Relaxed structures from a DFT study of the gas-phase oxidative addition Ru(C2H5)Cp(CO) + NH3 → RuH(C2H5)(NH2)Cp(CO)

They can include metastable forms and fragments. Learned potentials proposed many of the starting structures.

A free molecule (8 C, 13 H, 1 N, 1 O and 1 Ru atoms, singlet), relaxed in ωB97X-D3(BJ):
24
pbc="F F F"
Ru -0.554 -0.075 -0.44
C 1.569 -0.42 -0.545
H 1.991 0.593 -0.623
H 1.794 -0.932 -1.493
C 2.194 -1.187 0.615
H 3.279 -1.317 0.455
H 1.761 -2.194 0.73
H 2.072 -0.667 1.578
C -2.016 0.057 1.201
H -2.79 -0.696 1.343
C -2.14 1.262 0.431
H -3.016 1.575 -0.135
C -0.924 1.987 0.552
H -0.677 2.904 0.019
C -0.038 1.237 1.362
H 0.983 1.518 1.615
C -0.708 0.038 1.773
H -0.305 -0.731 2.43
C -0.496 -1.874 -0.778
O -0.466 -3.004 -0.983
H -1.663 -0.401 -1.501
N -0.031 0.934 -2.161
H -0.683 0.773 -2.92
H 0.863 0.621 -2.524

The reactants' complex (8 C, 13 H, 1 N, 1 O and 1 Ru atoms, singlet), relaxed in ωB97X-D3(BJ):
24
pbc="F F F"
Ru -0.561 -0.162 -0.303
C 1.256 -1.244 -0.264
H 1.5 -1.643 -1.271
H 1.149 -2.14 0.371
C 2.448 -0.418 0.231
H 2.601 0.5 -0.367
H 3.399 -0.982 0.19
H 2.313 -0.089 1.274
C -0.308 1.337 1.334
H 0.561 1.976 1.482
C -0.505 0.039 1.895
H 0.212 -0.514 2.5
C -1.792 -0.431 1.504
H -2.241 -1.379 1.795
C -2.425 0.608 0.729
H -3.426 0.566 0.3
C -1.509 1.676 0.61
H -1.69 2.61 0.077
C -1.258 -1.523 -1.329
O -1.72 -2.396 -1.931
N 0.369 0.785 -1.996
H -0.275 0.963 -2.758
H 0.786 1.671 -1.73
H 1.115 0.19 -2.344
